Relaxed structures from a DFT study of NiCp2 adsorbed on bare NiSi(010), in the setting Pnma, whose b is the shortest axis

They can include metastable forms and reference structures, such as a clean host or a free molecule. Learned potentials proposed many of the starting structures, and made any amorphous part.

A slab (C10H10Ni41Si40), relaxed in r2SCAN+rVV10 with the first 32 atoms held:
101
Lattice="10.1792 0 0 0 11.0949 0 0 0 28" pbc="T T F"
Si 4.181 0.468 5
Si 9.271 0.468 5
Si 1.636 2.305 5
Si 6.726 2.305 5
Ni 5.048 3.819 5
Ni 10.138 3.819 5
Ni 2.503 4.502 5
Ni 7.593 4.502 5
Si 4.181 6.016 5
Si 9.271 6.016 5
Si 1.636 7.853 5
Si 6.726 7.853 5
Ni 5.048 9.367 5
Ni 10.138 9.367 5
Ni 2.503 10.049 5
Ni 7.593 10.049 5
Ni 2.586 1.046 6.674
Ni 7.676 1.046 6.674
Ni 0.041 1.728 6.674
Ni 5.131 1.728 6.674
Si 3.453 3.242 6.674
Si 8.543 3.242 6.674
Si 0.908 5.079 6.674
Si 5.998 5.079 6.674
Ni 2.586 6.593 6.674
Ni 7.676 6.593 6.674
Ni 0.041 7.276 6.674
Ni 5.131 7.276 6.674
Si 3.453 8.79 6.674
Si 8.543 8.79 6.674
Si 0.908 10.627 6.674
Si 5.998 10.627 6.674
Si 4.176 5.857 8.213
Si 9.268 5.854 8.196
Si 1.643 8.011 8.202
Si 6.721 8.007 8.201
Ni 10.121 3.735 8.347
Si 9.247 0.545 8.391
Si 4.176 0.555 8.409
Si 1.63 2.227 8.393
Si 6.725 2.205 8.438
Ni 5.03 3.725 8.38
Ni 2.469 4.398 8.391
Ni 7.561 4.409 8.359
Ni 5.02 9.459 8.357
Ni 10.105 9.456 8.352
Ni 2.487 10.136 8.375
Ni 7.57 10.138 8.376
Ni 7.676 6.616 9.646
Ni 0.041 7.257 9.624
Ni 2.575 6.604 9.656
Ni 5.132 7.26 9.663
Si 0.852 5.149 9.942
Si 5.969 5.161 9.912
Si 3.433 8.705 9.923
Si 8.527 8.721 9.915
Ni 0.019 1.699 10.112
Ni 2.543 1.061 10.17
Ni 5.094 1.684 10.221
Si 3.428 3.256 10.203
Si 8.631 3.333 10.17
Si 0.887 10.575 10.156
Si 6.065 10.579 10.169
Ni 7.675 1.112 10.276
Ni 2.445 4.856 11.49
Ni 7.561 4.923 11.489
Ni 5.047 8.976 11.5
Ni 10.097 8.955 11.506
Si 4.129 0.03 11.585
Si 6.689 2.753 11.576
Ni 4.967 4.143 11.576
Si 4.234 6.358 11.575
Si 9.335 6.46 11.589
Si 1.72 7.499 11.59
Si 6.864 7.546 11.591
Ni 2.418 9.726 11.565
Ni 7.601 9.779 11.593
Si 1.504 2.601 11.685
Ni 10.053 4.226 11.683
Si 9.341 0.188 11.769
C 10.017 0.974 13.436
C 1.117 1.881 13.44
H 1.976 1.387 13.897
C 8.964 1.871 14.043
C 9.394 3.24 14.033
H 0.016 0.088 14.055
H 7.919 1.578 14.068
H 8.778 4.131 14.075
C 0.649 3.124 14.169
H 1.307 3.979 14.295
Ni 9.807 2.482 15.729
H 0.106 0.061 17.114
C 10.077 1.109 17.261
H 7.839 1.18 17.307
H 1.922 2.044 17.296
C 8.779 1.708 17.366
C 0.851 2.151 17.358
C 8.938 3.102 17.596
C 0.143 3.387 17.558
H 8.142 3.819 17.718
H 0.597 4.36 17.664

A slab (C10H10Ni41Si40), relaxed in r2SCAN+rVV10 with the first 32 atoms held:
101
Lattice="10.1792 0 0 0 11.0949 0 0 0 28" pbc="T T F"
Si 4.181 0.468 5
Si 9.271 0.468 5
Si 1.636 2.305 5
Si 6.726 2.305 5
Ni 5.048 3.819 5
Ni 10.138 3.819 5
Ni 2.503 4.502 5
Ni 7.593 4.502 5
Si 4.181 6.016 5
Si 9.271 6.016 5
Si 1.636 7.853 5
Si 6.726 7.853 5
Ni 5.048 9.367 5
Ni 10.138 9.367 5
Ni 2.503 10.049 5
Ni 7.593 10.049 5
Ni 2.586 1.046 6.674
Ni 7.676 1.046 6.674
Ni 0.041 1.728 6.674
Ni 5.131 1.728 6.674
Si 3.453 3.242 6.674
Si 8.543 3.242 6.674
Si 0.908 5.079 6.674
Si 5.998 5.079 6.674
Ni 2.586 6.593 6.674
Ni 7.676 6.593 6.674
Ni 0.041 7.276 6.674
Ni 5.131 7.276 6.674
Si 3.453 8.79 6.674
Si 8.543 8.79 6.674
Si 0.908 10.627 6.674
Si 5.998 10.627 6.674
Si 4.173 5.836 8.191
Si 9.269 5.828 8.179
Si 1.634 8.034 8.187
Si 6.722 8.027 8.185
Si 4.164 0.58 8.432
Si 9.249 0.565 8.408
Si 1.632 2.199 8.422
Si 6.719 2.198 8.44
Ni 5.026 3.716 8.393
Ni 10.123 3.714 8.352
Ni 2.463 4.388 8.372
Ni 7.563 4.391 8.367
Ni 5.013 9.476 8.357
Ni 10.098 9.475 8.368
Ni 2.482 10.154 8.379
Ni 7.567 10.15 8.373
Ni 2.574 6.615 9.6
Ni 7.676 6.61 9.604
Ni 0.031 7.249 9.578
Ni 5.127 7.262 9.606
Si 0.868 5.152 9.922
Si 5.976 5.171 9.899
Si 3.428 8.708 9.906
Si 8.506 8.705 9.903
Ni 0.02 1.679 10.175
Si 3.42 3.296 10.218
Si 8.657 3.357 10.205
Si 0.901 10.567 10.191
Si 6.045 10.568 10.183
Ni 2.533 1.084 10.265
Ni 7.649 1.113 10.279
Ni 5.077 1.682 10.262
Ni 2.469 4.984 11.508
Ni 7.559 4.962 11.509
Ni 5.021 8.928 11.5
Ni 10.092 8.901 11.469
Si 4.125 0.008 11.636
Si 6.692 2.773 11.582
Ni 4.977 4.177 11.569
Si 4.284 6.415 11.569
Si 9.351 6.468 11.571
Si 6.808 7.435 11.579
Si 1.718 7.453 11.558
Ni 2.423 9.682 11.584
Ni 7.522 9.662 11.611
Si 9.215 0.065 11.68
Si 1.534 2.723 11.713
Ni 10.094 4.281 11.706
H 9.482 2.806 13.076
C 9.577 0.503 13.556
H 0.425 0.15 13.675
C 9.294 1.925 13.815
Ni 0.818 3.025 13.829
H 3.6 3.403 13.973
H 2.046 5.578 14.31
H 8.463 9.796 14.35
C 8.508 10.873 14.261
C 8.084 2.005 14.486
C 2.691 3.442 14.557
H 7.567 2.925 14.725
C 7.612 0.687 14.763
C 1.875 4.609 14.756
H 6.684 0.45 15.265
C 2.151 2.378 15.344
H 2.548 1.378 15.416
C 0.818 4.25 15.614
H 0.013 4.892 15.936
C 0.989 2.875 15.973
H 0.313 2.301 16.589

A slab (C10H10Ni41Si40), relaxed in r2SCAN+rVV10 with the first 32 atoms held:
101
Lattice="10.1792 0 0 0 11.0949 0 0 0 28" pbc="T T F"
Si 4.181 0.468 5
Si 9.271 0.468 5
Si 1.636 2.305 5
Si 6.726 2.305 5
Ni 5.048 3.819 5
Ni 10.138 3.819 5
Ni 2.503 4.502 5
Ni 7.593 4.502 5
Si 4.181 6.016 5
Si 9.271 6.016 5
Si 1.636 7.853 5
Si 6.726 7.853 5
Ni 5.048 9.367 5
Ni 10.138 9.367 5
Ni 2.503 10.049 5
Ni 7.593 10.049 5
Ni 2.586 1.046 6.674
Ni 7.676 1.046 6.674
Ni 0.041 1.728 6.674
Ni 5.131 1.728 6.674
Si 3.453 3.242 6.674
Si 8.543 3.242 6.674
Si 0.908 5.079 6.674
Si 5.998 5.079 6.674
Ni 2.586 6.593 6.674
Ni 7.676 6.593 6.674
Ni 0.041 7.276 6.674
Ni 5.131 7.276 6.674
Si 3.453 8.79 6.674
Si 8.543 8.79 6.674
Si 0.908 10.627 6.674
Si 5.998 10.627 6.674
Si 4.188 5.856 8.211
Si 9.263 5.856 8.192
Si 1.644 8.018 8.201
Si 6.713 8.004 8.207
Ni 7.555 4.413 8.344
Si 9.254 0.548 8.397
Si 4.168 0.563 8.41
Si 1.631 2.227 8.395
Si 6.722 2.205 8.437
Ni 5.029 3.725 8.382
Ni 10.12 3.736 8.352
Ni 2.479 4.401 8.377
Ni 5.013 9.467 8.385
Ni 10.109 9.461 8.361
Ni 2.486 10.14 8.376
Ni 7.577 10.137 8.364
Ni 2.592 6.61 9.646
Ni 0.044 7.253 9.617
Ni 7.671 6.61 9.652
Ni 5.121 7.26 9.674
Si 0.888 5.164 9.899
Si 5.973 5.151 9.922
Si 8.521 8.713 9.907
Si 3.397 8.716 9.967
Ni 0.018 1.704 10.125
Si 8.58 3.31 10.141
Ni 2.534 1.077 10.183
Ni 5.099 1.699 10.219
Si 3.414 3.269 10.216
Si 0.912 10.56 10.175
Si 6.11 10.582 10.156
Ni 7.682 1.116 10.283
Si 4.135 0.003 11.47
Ni 2.428 4.881 11.517
Ni 7.574 4.908 11.503
Ni 10.087 8.93 11.491
Ni 5.067 8.995 11.473
Si 6.703 2.735 11.648
Ni 4.973 4.124 11.577
Ni 10.051 4.209 11.564
Si 4.253 6.336 11.582
Si 9.342 6.442 11.596
Si 1.695 7.449 11.58
Si 6.867 7.535 11.599
Ni 7.609 9.764 11.603
Si 1.483 2.617 11.727
Ni 2.403 9.707 11.686
Si 9.343 0.177 11.759
C 10.138 0.774 13.452
C 1.182 1.759 13.455
C 2.296 0.926 14.038
H 9.3 1.206 14.01
H 2.627 9.767 14.028
C 1.957 10.625 13.986
H 3.318 1.292 14.063
H 0.968 2.618 14.101
C 0.525 10.636 14.118
H 10.116 9.728 14.21
Ni 1.506 0.211 15.702
H 10.031 1.991 17.163
H 2.521 2.38 17.182
C 0.609 1.231 17.273
C 2.015 1.432 17.288
H 9.604 10.432 17.396
C 0.387 10.921 17.401
C 2.655 0.164 17.491
H 3.719 -0.001 17.55
C 1.649 10.273 17.571
H 1.802 9.212 17.696

A slab (C10H10Ni41Si40), relaxed in r2SCAN+rVV10 with the first 32 atoms held:
101
Lattice="10.1792 0 0 0 11.0949 0 0 0 28" pbc="T T F"
Si 4.181 0.468 5
Si 9.271 0.468 5
Si 1.636 2.305 5
Si 6.726 2.305 5
Ni 5.048 3.819 5
Ni 10.138 3.819 5
Ni 2.503 4.502 5
Ni 7.593 4.502 5
Si 4.181 6.016 5
Si 9.271 6.016 5
Si 1.636 7.853 5
Si 6.726 7.853 5
Ni 5.048 9.367 5
Ni 10.138 9.367 5
Ni 2.503 10.049 5
Ni 7.593 10.049 5
Ni 2.586 1.046 6.674
Ni 7.676 1.046 6.674
Ni 0.041 1.728 6.674
Ni 5.131 1.728 6.674
Si 3.453 3.242 6.674
Si 8.543 3.242 6.674
Si 0.908 5.079 6.674
Si 5.998 5.079 6.674
Ni 2.586 6.593 6.674
Ni 7.676 6.593 6.674
Ni 0.041 7.276 6.674
Ni 5.131 7.276 6.674
Si 3.453 8.79 6.674
Si 8.543 8.79 6.674
Si 0.908 10.627 6.674
Si 5.998 10.627 6.674
Si 4.178 5.847 8.2
Si 9.266 5.843 8.193
Si 1.638 8.022 8.193
Si 6.721 8.028 8.188
Si 4.183 0.576 8.438
Si 9.263 0.558 8.407
Si 1.623 2.21 8.409
Si 6.699 2.208 8.413
Ni 5.02 3.72 8.39
Ni 10.115 3.722 8.375
Ni 2.472 4.388 8.388
Ni 7.553 4.397 8.371
Ni 5.02 9.471 8.358
Ni 10.103 9.462 8.351
Ni 2.493 10.146 8.366
Ni 7.574 10.147 8.369
Ni 2.588 6.616 9.624
Ni 7.672 6.627 9.609
Ni 0.036 7.262 9.613
Ni 5.131 7.266 9.633
Si 0.882 5.167 9.905
Si 5.971 5.169 9.907
Si 3.431 8.712 9.911
Si 8.513 8.72 9.92
Ni 2.545 1.062 10.194
Ni 7.647 1.079 10.177
Ni 0.008 1.688 10.195
Si 3.428 3.247 10.225
Si 8.531 3.273 10.185
Si 0.947 10.537 10.151
Si 6.058 10.544 10.183
Ni 5.101 1.67 10.294
Ni 2.456 4.9 11.48
Ni 7.558 4.94 11.467
Ni 5.022 8.932 11.519
Ni 10.113 8.911 11.508
Si 4.131 0.016 11.617
Si 9.307 0.073 11.623
Ni 4.971 4.164 11.572
Ni 10.05 4.179 11.565
Si 4.254 6.389 11.576
Si 9.353 6.413 11.573
Si 1.735 7.449 11.592
Si 6.841 7.482 11.58
Ni 2.437 9.681 11.599
Ni 7.58 9.721 11.641
Si 1.513 2.626 11.741
Si 6.678 2.695 11.736
H 8.406 2.152 13.201
H 6.552 11.005 13.333
C 7.285 2.089 13.466
C 1.645 1.937 13.558
Ni 8.975 0.48 13.715
H 2.731 1.787 13.678
H 1.353 10.794 13.733
C 0.926 0.672 13.956
C 6.958 0.707 13.956
C 1.111 2.953 14.505
H 1.375 4.002 14.46
C 7.092 2.948 14.641
H 7.304 4.009 14.637
C 0.156 0.96 15.103
C 6.653 0.815 15.312
C 0.242 2.381 15.375
C 6.748 2.177 15.719
H 9.996 0.224 15.829
H 6.306 -0.001 15.931
H 9.872 2.89 16.155
H 6.576 2.538 16.724

The free adsorbate (C10H10Ni), relaxed in r2SCAN+rVV10:
21
C10H10Ni
Ni -0.011 -0.013 -0.001
C 0.122 -1.239 1.757
C 1.12 -0.229 1.831
C 0.468 1.033 1.853
C -0.933 0.804 1.791
C -1.147 -0.6 1.731
H 0.298 -2.303 1.716
H 2.187 -0.393 1.851
H 0.952 1.996 1.886
H -1.7 1.563 1.771
H -2.104 -1.094 1.666
C -1.07 -0.337 -1.838
C 0.089 -1.16 -1.825
C 1.228 -0.314 -1.767
C 0.774 1.033 -1.744
C -0.646 1.018 -1.788
H -2.092 -0.681 -1.871
H 0.1 -2.239 -1.842
H 2.256 -0.638 -1.725
H 1.398 1.911 -1.681
H -1.29 1.884 -1.771

A slab (C10H10Ni41Si40), relaxed in rev-vdW-DF2 with the first 32 atoms held:
101
Lattice="10.2708 0 0 0 11.1947 0 0 0 28.252" pbc="T T F"
Si 4.219 0.472 5.045
Si 9.354 0.472 5.045
Si 1.651 2.326 5.045
Si 6.787 2.326 5.045
Ni 5.093 3.853 5.045
Ni 10.229 3.853 5.045
Ni 2.526 4.543 5.045
Ni 7.661 4.543 5.045
Si 4.219 6.07 5.045
Si 9.354 6.07 5.045
Si 1.651 7.924 5.045
Si 6.787 7.924 5.045
Ni 5.093 9.451 5.045
Ni 10.229 9.451 5.045
Ni 2.526 10.139 5.045
Ni 7.661 10.139 5.045
Ni 2.609 1.055 6.734
Ni 7.745 1.055 6.734
Ni 0.041 1.744 6.734
Ni 5.177 1.744 6.734
Si 3.484 3.271 6.734
Si 8.62 3.271 6.734
Si 0.916 5.125 6.734
Si 6.052 5.125 6.734
Ni 2.609 6.652 6.734
Ni 7.745 6.652 6.734
Ni 0.041 7.341 6.734
Ni 5.177 7.341 6.734
Si 3.484 8.869 6.734
Si 8.62 8.869 6.734
Si 0.916 10.723 6.734
Si 6.052 10.723 6.734
Si 9.334 5.985 8.331
Si 1.649 8.005 8.344
Si 6.754 7.99 8.342
Si 4.2 0.513 8.444
Si 9.323 0.521 8.446
Si 1.633 2.286 8.442
Ni 5.08 3.804 8.416
Ni 10.213 3.81 8.407
Ni 7.635 4.491 8.414
Si 4.207 6.001 8.362
Ni 5.073 9.494 8.414
Ni 10.209 9.505 8.423
Ni 2.512 10.181 8.429
Ni 7.644 10.187 8.424
Si 6.781 2.268 8.472
Ni 2.505 4.489 8.451
Ni 2.599 6.667 9.933
Ni 7.728 6.664 9.9
Ni 0.034 7.326 9.876
Si 6.032 5.15 10.041
Si 0.874 5.175 10.047
Ni 5.18 7.312 9.974
Si 8.601 8.82 10.017
Si 3.501 8.826 10.055
Ni 2.586 1.07 10.185
Ni 0.029 1.733 10.159
Ni 5.167 1.712 10.188
Si 3.487 3.246 10.182
Si 8.67 3.318 10.177
Si 0.909 10.716 10.177
Si 6.102 10.717 10.162
Ni 7.761 1.107 10.277
Ni 2.458 4.661 11.565
Ni 7.621 4.738 11.601
Ni 10.175 9.242 11.579
Ni 5.113 9.296 11.614
Ni 2.478 9.988 11.636
Ni 7.667 10.009 11.643
Si 4.208 0.215 11.708
Si 6.764 2.589 11.729
Ni 5.027 3.994 11.665
Ni 10.145 4.112 11.715
Si 4.207 6.145 11.713
Si 9.342 6.309 11.722
Si 1.689 7.826 11.702
Si 6.895 7.829 11.733
Si 9.425 0.288 11.838
Si 1.544 2.503 11.778
C 10.096 0.971 13.557
C 1.146 1.809 13.559
H 1.999 1.263 13.989
H 10.229 0.037 14.129
H 8.03 1.648 14.246
C 9.094 1.896 14.203
C 9.593 3.244 14.223
C 0.754 3.064 14.311
H 9.019 4.168 14.302
H 1.457 3.892 14.436
Ni 10.014 2.409 15.904
H 0.787 0.096 17.207
H 8.397 0.592 17.37
C 0.324 1.061 17.391
C 9.191 1.327 17.48
H 2.072 2.462 17.516
C 0.997 2.308 17.554
C 9.006 2.72 17.774
C 0.014 3.327 17.813
H 8.051 3.22 17.908
H 0.222 4.38 17.986

A slab (C10H10Ni41Si40), relaxed in vdW-DF2 with the first 32 atoms held:
101
Lattice="10.5823 0 0 0 11.5342 0 0 0 29.1088" pbc="T T F"
Si 4.347 0.486 5.198
Si 9.638 0.486 5.198
Si 1.701 2.396 5.198
Si 6.992 2.396 5.198
Ni 5.248 3.97 5.198
Ni 10.54 3.97 5.198
Ni 2.602 4.68 5.198
Ni 7.894 4.68 5.198
Si 4.347 6.254 5.198
Si 9.638 6.254 5.198
Si 1.701 8.164 5.198
Si 6.992 8.164 5.198
Ni 5.248 9.738 5.198
Ni 10.54 9.738 5.198
Ni 2.602 10.447 5.198
Ni 7.894 10.447 5.198
Ni 2.688 1.087 6.938
Ni 7.98 1.087 6.938
Ni 0.043 1.796 6.938
Ni 5.334 1.796 6.938
Si 3.59 3.37 6.938
Si 8.881 3.37 6.938
Si 0.944 5.28 6.938
Si 6.236 5.28 6.938
Ni 2.688 6.854 6.938
Ni 7.98 6.854 6.938
Ni 0.043 7.564 6.938
Ni 5.334 7.564 6.938
Si 3.59 9.138 6.938
Si 8.881 9.138 6.938
Si 0.944 11.048 6.938
Si 6.236 11.048 6.938
Ni 5.257 3.976 8.648
Si 4.321 6.211 8.636
Si 9.597 6.208 8.614
Si 1.674 8.212 8.626
Si 6.942 8.197 8.621
Si 4.312 0.476 8.652
Si 9.598 0.49 8.664
Si 1.671 2.402 8.661
Si 6.979 2.386 8.68
Ni 10.541 3.982 8.653
Ni 2.611 4.629 8.697
Ni 7.884 4.636 8.65
Ni 5.25 9.778 8.654
Ni 10.542 9.793 8.689
Ni 2.61 10.431 8.669
Ni 7.896 10.44 8.664
Si 0.938 5.371 10.33
Ni 2.667 6.896 10.331
Ni 7.925 6.888 10.302
Ni 0.003 7.524 10.285
Si 8.854 9.061 10.337
Ni 2.666 1.14 10.427
Ni 5.323 1.74 10.384
Ni 0.015 1.77 10.409
Si 3.621 3.295 10.424
Si 8.888 3.334 10.393
Si 6.232 5.311 10.367
Ni 5.308 7.494 10.364
Si 3.633 9.073 10.368
Si 0.959 11.131 10.427
Si 6.285 11.096 10.408
Ni 7.975 1.158 10.514
Ni 2.533 4.659 11.834
Ni 10.499 9.686 11.797
Ni 5.208 4.019 11.937
Ni 10.466 4.119 11.856
Ni 7.859 4.701 11.887
Ni 5.267 9.722 11.893
Ni 2.594 10.383 11.879
Ni 7.908 10.393 11.907
Si 4.345 0.312 12.036
Si 1.681 8.254 12.014
Si 1.56 2.527 12.111
Si 6.951 2.557 12.112
Si 4.286 6.143 12.053
Si 9.57 6.253 12.057
Si 7.027 8.245 12.07
Si 9.693 0.345 12.156
C 10.432 0.922 13.922
C 1.197 1.751 13.91
H 2.054 1.151 14.222
H 0.016 11.475 14.378
H 8.443 1.557 14.846
C 9.499 1.782 14.754
C 0.889 2.917 14.835
C 10.049 3.09 14.947
H 1.6 3.72 14.987
H 9.512 3.998 15.181
Ni 0.044 2.006 16.48
H 0.462 10.884 17.537
H 2.471 1.143 17.763
C 0.371 0.376 17.855
C 1.428 1.323 17.971
H 8.753 0.596 18.241
C 9.735 1.043 18.232
C 0.866 2.563 18.458
C 10.055 2.374 18.648
H 1.419 3.468 18.653
H 9.352 3.116 18.989
